Relaxed surfaces of Zr4SiN2 (Cmcm)

Miller indices refer to the conventional cell with roughly a = 3.4 Å, b = 11.0 Å, c = 11.5 Å. A slab's termination, or an adsorbate's site, needn't be the most stable one. Unless it was free, the lattice is the bulk crystal's, which may come from another functional.

A (130) slab (20 N, 10 Si and 40 Zr atoms), relaxed in r2SCAN:
70
Lattice="7.5122 0 0 0 11.455 0 0 0 26.6052" pbc="T T F"
Si 7.075 8.591 7.321
Zr 2.166 8.591 7.697
Zr 4.895 6.995 7.94
Zr 4.895 10.188 7.94
N 2.665 6.467 8.12
N 2.665 10.716 8.12
N 5.619 0.711 8.51
N 5.619 5.017 8.51
Zr 0.362 5.811 8.47
Zr 0.362 11.372 8.47
Si 1.253 2.864 8.743
Zr 3.44 1.211 8.855
Zr 6.124 2.864 8.918
Zr 3.44 4.517 8.855
Si 4.76 8.591 10.05
Zr 7.397 8.591 10.069
Zr 2.59 6.981 10.378
Zr 2.59 10.201 10.378
N 0.339 6.433 10.581
N 0.339 10.749 10.581
Zr 5.603 5.734 10.845
Zr 5.603 11.448 10.845
N 3.357 0.738 11.039
N 3.357 4.99 11.039
Zr 1.13 1.282 11.268
Zr 1.13 4.445 11.268
Zr 3.874 2.864 11.494
Si 6.48 2.864 11.565
Si 2.441 8.591 12.537
Zr 5.07 8.591 12.634
Zr 0.269 6.972 12.805
Zr 0.269 10.211 12.805
N 5.54 6.446 13.089
N 5.54 10.737 13.089
Zr 3.287 0 13.303
Zr 3.287 5.728 13.303
N 1.035 0.718 13.516
N 1.035 5.009 13.516
Zr 6.305 1.244 13.8
Zr 6.305 4.483 13.8
Zr 1.505 2.864 13.971
Si 4.134 2.864 14.068
Si 0.095 8.591 15.041
Zr 2.701 8.591 15.111
Zr 5.444 7.01 15.337
Zr 5.444 10.173 15.337
N 3.218 6.465 15.566
N 3.218 10.717 15.566
Zr 0.971 0.007 15.76
Zr 0.971 5.721 15.76
N 6.236 0.706 16.024
N 6.236 5.022 16.024
Zr 3.985 1.254 16.227
Zr 3.985 4.474 16.227
Zr 6.69 2.864 16.536
Si 1.815 2.864 16.555
Zr 3.134 6.938 17.75
Zr 0.451 8.591 17.687
Zr 3.134 10.244 17.75
Si 5.321 8.591 17.862
Zr 6.213 0.083 18.135
Zr 6.213 5.644 18.135
N 0.956 6.438 18.095
N 0.956 10.744 18.095
N 3.909 0.739 18.485
N 3.909 4.988 18.485
Zr 1.679 1.267 18.665
Zr 1.679 4.46 18.665
Zr 4.408 2.864 18.908
Si 7.012 2.864 19.284

A (131) slab (20 N, 10 Si and 40 Zr atoms), relaxed in r2SCAN with the first 27 atoms held:
70
Lattice="7.5122 0 0 2.3474 11.7245 0 0 0 26.9497" pbc="T T F"
Zr 2.817 10.126 11.379
N 8.085 10.771 11.77
Zr 5.846 11.232 12.124
Zr 4.954 5.314 12.383
Si 7.126 6.967 12.425
N 2.714 4.747 12.514
Zr 2.242 6.942 12.539
Zr 7.982 3.998 12.6
Zr 6.21 1.053 12.661
N 5.738 3.249 12.686
Si 1.326 1.028 12.776
Zr 3.498 2.682 12.817
Zr 4.954 8.487 13.076
N 2.714 8.948 13.431
Zr 7.982 9.594 13.821
N 5.738 10.239 14.211
Zr 3.498 10.7 14.566
Zr 2.607 4.781 14.825
Si 4.778 6.434 14.867
Zr 5.635 3.465 15.042
N 7.879 4.214 14.956
Zr 7.407 6.409 14.981
Zr 3.863 0.521 15.103
N 3.39 2.716 15.128
Si 6.491 0.496 15.217
Zr 1.151 2.149 15.259
Zr 2.607 7.955 15.518
Si 4.308 8.128 7.364
Zr 2.144 6.444 7.607
Si 6.119 2.341 7.707
N 2.907 4.414 7.737
N 7.439 5.858 7.712
Zr 6.899 8.01 7.724
Zr 3.548 2.42 7.809
Zr 5.163 5.159 7.917
Zr 8.231 3.856 8.052
Zr 2.099 9.519 8.279
N 7.382 9.968 8.586
Zr 5.106 10.56 9.065
N 2.832 11.231 9.347
Zr 5.8 0.06 9.593
Zr 7.321 5.864 10.022
Si 1.991 7.54 10.023
Zr 1.013 1.518 10.101
N 5.093 5.297 10.119
Zr 4.63 7.495 10.059
Zr 2.832 4.551 10.197
Si 3.63 1.514 10.261
N 8.076 3.778 10.26
Zr 5.821 3.184 10.357
Zr 7.322 9.008 10.685
N 5.061 9.487 10.997
N 7.926 8.419 15.863
Zr 5.647 9.014 16.197
N 3.404 9.749 16.67
Zr 8.629 10.227 17.072
Zr 7.835 4.245 17.201
Zr 3.394 2.92 17.33
N 5.647 3.688 17.422
Zr 1.598 0.022 17.528
Zr 5.139 5.855 17.464
Zr 6.414 1.689 17.606
N 1.112 2.202 17.563
Si 2.524 5.8 17.654
Zr 7.832 7.368 17.82
Si 4.178 0.229 17.903
N 5.664 7.907 18.324
Zr 3.336 8.532 18.466
N 8.524 9.001 18.924
Zr 6.503 9.624 19.219

A (001) slab (4 N, 2 Si and 8 Zr atoms), relaxed in r2SCAN with the first 5 atoms held:
14
Lattice="3.4287 0 0 1.7144 5.4756 0 0 0 24.8308" pbc="T T F"
Zr 0 0 10.364
N 3.429 4.006 11.077
Zr 1.714 2.544 11.603
Si 3.429 1.175 13.228
Zr 3.429 4.654 13.228
Si 1.714 4.319 7.555
Zr 1.714 0.818 7.655
Zr 3.429 2.965 9.091
N 1.714 1.468 9.678
Zr 1.714 2.583 14.832
N 3.429 3.971 15.438
Zr 3.429 0.039 15.997
N 1.714 1.466 16.834
Zr 3.429 2.819 17.274

A (023) slab (32 N, 16 Si and 64 Zr atoms), relaxed in r2SCAN:
112
Lattice="6.8575 0 0 1.7144 20.0264 0 0 0 27.5281" pbc="T T F"
Zr 1.717 16.782 7.87
Zr 3.354 19.546 7.925
Zr 6.933 19.546 7.925
Zr 3.429 2.09 7.954
Zr 6.857 2.152 7.977
Zr 3.429 5.963 8.427
Zr 6.858 5.963 8.431
N 1.716 7.312 8.705
N 5.142 7.315 8.706
Si 1.725 3.82 9.03
Si 5.132 3.82 9.031
N 3.355 17.555 8.952
N 6.933 17.554 8.951
Si 1.717 14.116 9.141
N 3.429 0.362 9.159
N 6.858 0.43 9.213
Zr 3.426 8.868 9.321
Zr 6.861 8.87 9.321
N 1.715 10.463 9.283
N 5.144 10.475 9.298
Si 5.142 14.007 9.3
Zr 3.43 11.962 9.577
Zr 6.857 11.964 9.578
Zr 5.144 18.384 10.072
Zr 3.457 15.748 10.336
Zr 6.83 15.748 10.334
Zr 1.714 18.517 10.258
Zr 1.732 1.21 10.643
Zr 5.125 1.209 10.645
Zr 1.715 6.621 10.955
Zr 5.143 6.622 10.956
Zr 3.429 3.985 11.092
Zr 6.858 3.983 11.084
Zr 1.716 10.346 11.551
Zr 5.142 10.337 11.551
N 3.429 11.87 11.816
N 6.857 11.87 11.814
N 3.429 1.978 12.096
N 6.857 1.979 12.091
Si 3.428 8.295 12.088
Si 6.859 8.296 12.088
Zr 1.714 13.488 12.143
Zr 5.143 13.453 12.169
Si 3.462 18.625 12.314
Si 6.824 18.625 12.319
N 1.713 4.896 12.359
N 5.145 4.897 12.358
N 3.421 15.061 12.446
N 6.867 15.062 12.44
Zr 1.717 16.586 12.855
Zr 5.142 16.558 12.854
Zr 1.711 2.899 13.325
Zr 5.146 2.9 13.326
Zr 3.428 0.236 13.496
Zr 6.859 0.216 13.474
Zr 3.428 5.707 13.765
Zr 6.859 5.706 13.764
Zr 6.858 11.177 14.032
Zr 3.428 11.198 14.054
Zr 1.717 8.515 14.203
Zr 5.14 8.513 14.202
Zr 3.426 14.854 14.673
Zr 6.858 14.881 14.674
N 1.722 16.378 15.082
N 5.133 16.377 15.088
N 1.716 6.517 15.169
N 5.141 6.516 15.17
Si 1.681 12.815 15.214
Si 5.176 12.815 15.209
Si 3.427 3.117 15.44
Si 6.859 3.118 15.44
N 3.429 9.434 15.437
N 6.857 9.436 15.432
Zr 3.429 17.952 15.385
Zr 6.858 17.986 15.359
N 1.714 19.57 15.712
N 5.144 19.57 15.715
Zr 1.712 1.067 15.978
Zr 5.144 1.076 15.977
Zr 3.428 7.43 16.444
Zr 6.857 7.429 16.436
Zr 1.714 4.792 16.573
Zr 5.143 4.791 16.572
Zr 1.696 10.204 16.885
Zr 5.161 10.205 16.884
Zr 1.686 15.692 17.192
Zr 5.17 15.691 17.195
Zr 3.429 12.923 17.27
Zr 6.857 13.056 17.456
Zr 5.143 19.475 17.95
Zr 1.713 19.478 17.951
N 5.143 0.938 18.23
N 1.714 0.95 18.245
Zr 3.425 2.543 18.207
Zr 6.86 2.545 18.207
Si 6.859 17.432 18.228
N 3.428 10.983 18.315
N 6.857 11.051 18.369
Si 3.426 17.323 18.387
Si 1.703 7.593 18.498
Si 5.154 7.593 18.497
N 1.788 13.885 18.576
N 5.068 13.886 18.577
N 1.713 4.101 18.823
N 5.144 4.098 18.822
Zr 3.428 5.451 19.097
Zr 6.858 5.45 19.101
Zr 3.429 9.261 19.552
Zr 6.857 9.323 19.574
Zr 1.789 11.893 19.603
Zr 5.067 11.894 19.603
Zr 3.426 14.658 19.658
